Relaxed point defects in Ca2SiO4 (Pnma)

Each is one defect in a periodic cell, named by the atoms that it adds and removes. Nearby atoms may have rearranged, and its site needn't be the most stable one. Unless it was free, the lattice is the bulk crystal's, which may come from another functional.

One interstitial Ge atom (Ca32GeO64Si16), relaxed in r2SCAN with the lattice free:
113
Lattice="0.0596 6.7586 10.1646 0.1282 -0.0498 20.363 11.2899 13.5343 10.2188" pbc="T T T"
O 0.468 1.702 3.54
Ca 3.199 5.061 5.044
O 1.855 3.722 6.558
Si 1.153 5.025 7.283
O 0.342 1.796 8.64
O 1.163 4.972 8.91
O 3.889 7.153 9.131
O 6.16 8.426 9.154
Si 4.637 8.461 9.791
Ca 3.254 5.137 10.128
Ca 0.496 3.146 10.461
O 7.523 10.563 10.964
O 4.686 8.466 11.42
O 1.987 6.443 11.678
O 2.139 3.829 11.866
Si 1.316 5.15 12.422
Ca 2.555 8.481 12.642
Ca 5.655 6.749 12.718
Ca 5.703 10.152 12.692
Ca 8.932 11.849 12.801
O 0.578 1.649 13.795
O 9.523 13.88 13.781
O 1.249 5.148 14.046
O 6.801 11.804 13.989
O 3.884 7.161 14.238
O 6.147 8.473 14.206
O 3.907 9.795 14.182
Si 4.627 8.483 14.869
Ca 0.134 3.393 15.208
Ca 3.272 5.042 15.233
Ca 0.148 6.776 15.255
Si 6.819 11.819 15.622
O 7.55 10.508 16.299
O 5.298 11.823 16.276
O 7.555 13.136 16.277
O 4.633 8.509 16.497
O 10.292 15.184 16.531
O 1.939 3.714 16.753
O 1.954 6.365 16.816
Si 1.212 5.026 17.426
Ca 5.6 6.776 17.748
Ca 2.522 8.465 17.751
Ca 5.705 10.142 17.81
Ca 8.896 11.802 17.846
Ca 5.756 13.512 17.798
Si 10.151 15.198 18.149
O 9.04 16.398 18.501
O 0.558 1.595 18.826
O 9.524 13.846 18.85
O 1.194 4.986 19.052
O 6.796 11.807 19.108
O 3.845 7.146 19.324
O 6.125 8.442 19.302
O 3.86 9.756 19.349
Si 4.618 8.438 19.988
Ge 9.323 17.572 20.077
Ca 3.316 5.035 20.294
Ca 0.137 6.654 20.266
Ca 0.188 3.271 20.374
Ca 8.217 14.978 20.439
Si 6.831 11.772 20.736
O 7.552 10.456 21.398
O 5.314 11.807 21.377
O 7.588 13.062 21.428
O 4.697 8.399 21.616
O 10.473 14.958 21.728
O 1.97 6.357 21.843
O 2.001 3.734 21.863
O 11.092 18.583 22.033
Si 1.238 5.043 22.513
Ca 2.673 8.369 22.93
Ca 5.71 10.109 22.891
Ca 8.919 11.775 22.98
Si 10.357 15.098 23.331
O 9.58 16.451 23.877
O 1.207 5.048 24.144
O 6.725 11.832 24.132
O 9.616 13.816 24.05
O 6.236 8.419 24.409
O 3.99 7.085 24.456
O 3.967 9.702 24.462
Si 4.736 8.406 25.109
Ca 0.233 6.741 25.494
Ca 8.239 15.218 25.472
Si 6.79 11.843 25.754
O 7.609 10.571 26.371
O 7.474 13.205 26.385
O 5.308 11.778 26.474
O 4.81 8.4 26.731
O 10.4 15.282 26.725
O 2.035 6.295 27.001
O 10.99 18.596 26.969
Ca 8.867 12.038 27.86
Ca 2.67 8.411 27.952
Ca 5.908 10.098 27.991
Si 10.35 15.276 28.354
O 9.493 14.015 28.929
O 9.677 16.605 29.052
O 6.659 11.934 29.207
O 4.036 9.725 29.491
Ca 11.248 13.326 30.485
Ca 8.246 15.206 30.54
Si 6.862 11.911 30.813
O 5.399 11.799 31.58
O 7.604 13.159 31.573
O 10.377 15.113 31.829
O 11.012 18.534 32.065
Ca 5.853 13.482 33.094
Si 10.369 15.145 33.457
O 9.621 16.463 34.106
Ca 11.431 16.885 35.633
Ca 8.308 15.191 35.671
O 11.047 18.562 37.208
